Relaxed crystal structures

Ta6Si2O11 (P-3m1), relaxed in r2SCAN:
{"group": "P-3m1", "cell": {"a": 6.032, "c": 6.865}, "sites": [["Ta", "6i", 0.1509, 0.8491, 0.1625], ["Si", "2d", "1/3", "2/3", 0.5897], ["O", "3e", 0.5, 0, 0], ["O", "2d", "1/3", "2/3", 0.347], ["O", "6i", 0.8153, 0.1847, 0.3389]]}
